Relaxed point defects in Cu2ZnSnSe2S2 (Fmm2)

Each is one defect in a periodic cell, named by the atoms that it adds and removes. Nearby atoms may have rearranged, and its site needn't be the most stable one. Unless it was free, the lattice is the bulk crystal's, which may come from another functional.

One S vacancy (Cu12S11Se12Sn6Zn6), loosely relaxed in r2SCAN:
47
Lattice="-3.897 7.8771 5.5754 -3.897 7.8771 -5.5754 -7.794 -7.8771 0" pbc="T T T"
Cu -5.888 5.893 -5.501
S -5.891 3.921 -4.4
S -9.674 4.015 -4.368
S -5.889 7.88 -4.377
Sn -8.198 0.029 -3.354
Sn -3.913 3.903 -2.951
Sn -11.699 3.962 -2.968
Zn -7.775 3.869 -2.929
Sn -7.915 7.869 -2.905
Zn -4.412 7.878 -2.672
Se -7.754 -1.922 -1.519
Se -7.745 1.946 -1.509
Se -11.577 1.916 -1.419
Se -3.881 1.866 -1.416
Se -7.774 5.809 -1.412
Se -11.616 6.002 -1.398
Se -3.818 5.963 -1.411
Se -7.74 9.942 -1.426
Cu -13.617 5.377 -0.362
Cu -9.613 -1.951 -0.012
Cu -5.872 -1.924 -0.043
Cu -9.592 1.97 0.021
Cu -5.867 1.961 -0.012
Cu -5.811 5.9 -0.019
Cu -5.77 9.817 -0.024
Cu -1.985 1.981 0.056
Cu -9.697 5.919 0.091
Cu -9.672 9.821 0.054
S -9.69 -0.002 1.166
S -5.936 0.006 1.166
S -13.555 3.866 1.235
S -9.772 3.915 1.192
S -5.783 3.932 1.16
S -1.998 3.96 1.157
S -9.689 7.881 1.214
S -5.863 7.857 1.171
Zn -7.822 7.869 2.547
Sn -11.672 0.019 2.63
Zn -7.829 -0.001 2.572
Zn -3.898 3.942 2.561
Sn -7.769 3.967 2.621
Zn -11.644 4.009 2.66
Se -7.696 1.892 4.147
Se -11.71 2.054 4.194
Se -3.944 5.829 4.154
Se -7.77 6.004 4.157
Cu -9.678 2.468 5.229

One S vacancy (Cu12S11Se12Sn6Zn6), relaxed in HSE06:
47
Lattice="-3.897 7.8771 5.5754 -3.897 7.8771 -5.5754 -7.794 -7.8771 0" pbc="T T T"
Cu -5.882 5.899 -5.526
S -5.863 3.934 -4.375
S -5.934 7.881 -4.362
S -9.689 3.995 -4.343
Sn -8.18 0.02 -3.347
Sn -11.688 3.962 -2.968
Zn -7.765 3.858 -2.924
Sn -3.909 3.906 -2.948
Sn -7.914 7.871 -2.897
Zn -4.405 7.876 -2.695
Se -7.754 -1.905 -1.534
Se -7.749 1.922 -1.526
Se -11.584 1.933 -1.445
Se -3.875 1.893 -1.438
Se -7.77 5.825 -1.439
Se -3.818 5.949 -1.436
Se -11.613 5.982 -1.428
Se -7.746 9.931 -1.445
Cu -13.626 5.426 -0.331
Cu -5.871 -1.937 -0.053
Cu -9.609 -1.953 -0.022
Cu -9.59 1.975 0.009
Cu -5.872 1.963 -0.029
Cu -5.811 5.91 -0.015
Cu -5.775 9.824 -0.02
Cu -1.978 1.99 0.051
Cu -9.689 5.912 0.086
Cu -9.672 9.82 0.061
S -9.716 -0.002 1.196
S -5.912 0.003 1.189
S -9.754 3.91 1.225
S -5.807 3.935 1.181
S -1.969 3.964 1.197
S -9.711 7.874 1.223
S -5.847 7.866 1.202
S -13.578 3.881 1.26
Zn -7.839 7.878 2.546
Sn -11.676 0.014 2.626
Zn -7.824 0.003 2.569
Zn -3.906 3.937 2.56
Sn -7.767 3.959 2.624
Zn -11.648 4.014 2.667
Se -7.692 1.906 4.127
Se -3.947 5.846 4.124
Se -7.769 5.986 4.125
Se -11.716 2.028 4.163
Cu -9.687 2.409 5.261
